Relaxed surfaces of ISbGeSn4 (I-4m2)

Miller indices refer to the conventional cell with roughly a = 8.0 Å, c = 7.9 Å. A slab's termination, or an adsorbate's site, needn't be the most stable one. Unless it was free, the lattice is the bulk crystal's, which may come from another functional.

A (110) slab (6 Ge, 6 I, 6 Sb and 24 Sn atoms), relaxed in r2SCAN with the first 16 atoms held:
42
Lattice="6.7906 0 0 -1.8015 12.6317 0 0 0 31.1245" pbc="T T F"
I 4.643 3.158 12.755
I 0.347 9.474 12.755
Sn 1.097 0.904 14.17
Sn 1.398 5.412 14.17
Sn 3.592 7.22 14.17
Sn 3.892 11.728 14.17
Sb 3.395 0 15.562
Ge 1.247 3.158 15.562
Sb -0.901 6.316 15.562
Ge 3.742 9.474 15.562
Sn 3.399 2.47 16.954
Sn 5.886 3.846 16.954
Sn -0.897 8.785 16.954
Sn 1.59 10.162 16.954
I 0 0 18.37
I 2.495 6.316 18.37
I 6.244 0.207 7.568
Sn 3.699 1.919 8.012
Sn 1.795 10.436 8.129
Sb 1.289 3.135 9.816
Sn 5.299 3.653 9.763
Sn -0.154 8.886 9.771
Ge 1.516 12.568 9.84
Sb 3.871 9.584 10.03
Ge 5.848 6.296 10.149
Sn 1.241 0.726 11.307
Sn 1.259 5.489 11.383
Sn 3.658 7.099 11.379
Sn 3.655 12.075 11.353
Sn 3.531 2.199 19.778
Sn 5.811 4.017 19.785
Sn -0.8 8.645 19.774
Sn 1.561 10.251 19.789
Ge -0.833 6.354 21.068
Ge 1.387 12.541 21.079
Sb 1.296 3.153 21.27
Sn 1.831 6.011 21.304
Sn 0.517 0.198 21.358
Sb 3.803 9.506 21.383
Sn 4.047 7.03 22.953
Sn 3.021 11.785 23.138
I 0.605 9.908 23.563

A (110) slab (3 Ge, 3 I, 3 Sb and 12 Sn atoms), relaxed in r2SCAN with the first 7 atoms held:
21
Lattice="6.7906 0 0 -2.4946 6.3158 0 0 0 29.7091" pbc="T T F"
Sn 5.547 0.688 12.755
Sn -1.251 5.628 12.755
Ge 3.395 0 14.147
Sb -1.247 3.158 14.147
Sn 3.245 2.254 15.539
Sn 1.051 4.062 15.539
I 0 0 16.954
Sn 3.414 2.458 7.045
Sn 0.882 3.858 7.045
Sb 3.395 0 8.489
Ge -1.247 3.158 8.524
Sn 5.683 0.917 9.913
Sn -1.387 5.399 9.913
I 2.148 3.158 11.608
Sn 3.238 2.239 18.408
Sn 1.059 4.076 18.408
Ge -1.247 3.158 19.32
Sb 3.395 0 20.159
Sn 5.934 1.158 21.029
Sn -1.638 5.158 21.029
I 2.148 3.158 22.012

A (101) slab (3 Ge, 3 I, 3 Sb and 12 Sn atoms), relaxed in r2SCAN with the first 7 atoms held:
21
Lattice="6.7906 0 0 -2.148 6.442 0 0 0 29.4185" pbc="T T F"
I 2.148 3.346 12.645
Sn 5.393 1.007 13.916
Sb -1.247 5.793 14.021
Sn 3.199 0.121 15.491
Sn 5.54 3.369 15.491
Sn 3.052 2.694 16.691
Ge 0.901 4.245 16.774
I -2.014 6.346 7.928
Sb 3.61 2.293 8.15
Sn 1.646 3.708 9.651
Sn 3.397 0.091 9.987
Sn 5.631 3.191 9.987
Sn -1.348 5.865 10.974
Ge 5.466 0.954 11.345
I 6.641 0.108 18.54
Sb 3.119 2.646 19.508
Sn 0.788 4.326 19.466
Sn 3.106 0.283 21.072
Sn 5.357 3.407 21.072
Sn -1.912 6.272 21.429
Ge 5.111 1.211 22.746

A (310) slab (5 Ge, 5 I, 5 Sb and 20 Sn atoms), relaxed in r2SCAN with the first 12 atoms held:
35
Lattice="7.6385 0 0 -3.8192 12.5552 0 0 0 26.8143" pbc="T T F"
Ge -1.91 6.278 11.519
Sb 1.91 6.278 11.519
Sn 3.95 4.41 12.141
Sn 3.689 10.677 12.162
I 0 2.511 12.774
Sn 3.95 0.612 13.407
Sn -0.13 6.9 13.386
Sb -1.91 11.3 14.03
Ge 1.91 11.3 14.03
Sn 3.689 3.144 14.673
Sn 0.13 9.432 14.652
I 3.819 7.533 15.285
Sn 3.583 1.937 7.046
I 3.688 4.677 7.858
Sn 3.091 9.295 8.312
Sb 5.772 1.325 9.024
Ge 1.846 1.353 9.135
Sn -0.147 6.012 9.415
Sn 3.952 11.864 9.509
I 0.602 9.893 9.706
Sn 0.092 3.192 9.883
Sn 3.741 1.815 10.893
Sn 3.934 8.144 10.893
Sn 3.676 12.225 15.805
Sn 0.039 5.579 15.951
Sb 5.804 3.503 16.582
Ge 1.943 3.793 16.566
Sn -0.083 8.165 17.246
Sn 4.013 9.942 17.49
I 3.304 0.245 17.659
Sn 0.594 1.717 17.731
Sn 3.994 6.84 18.322
Sn 3.759 3.995 18.624
Ge -1.902 8.779 19.133
Sb 1.991 8.755 19.096

A (100) slab (4 Ge, 4 I, 4 Sb and 16 Sn atoms), relaxed in r2SCAN with the first 12 atoms held:
28
Lattice="7.6385 0 0 0 7.9406 0 0 0 30.1942" pbc="T T F"
Ge 1.91 0 13.112
Sb 5.729 0 13.112
Sn 0.13 1.969 13.112
I 3.819 3.97 13.112
Sn 0.13 5.972 13.112
Sn 3.689 0 15.081
Sn 7.508 3.97 15.114
I 0 0 17.082
Sn 3.95 2.002 17.082
Sb 1.91 3.97 17.082
Ge 5.729 3.97 17.082
Sn 3.95 5.939 17.082
Sn 3.812 0 7.076
I 1.001 0 7.676
Sb 1.598 3.97 8.704
Sn 3.724 2.083 9.244
Sn 3.724 5.857 9.244
Ge 5.089 3.97 10.523
Sn 3.572 0 11.124
Sn 0.055 3.97 11.08
Sn 3.874 0 19.114
Sn 7.392 3.97 19.07
Ge 1.269 0 19.671
Sn 7.543 1.887 20.95
Sn 7.543 6.053 20.95
Sb 5.417 0 21.49
I 4.82 3.97 22.518
Sn 7.631 3.97 23.118
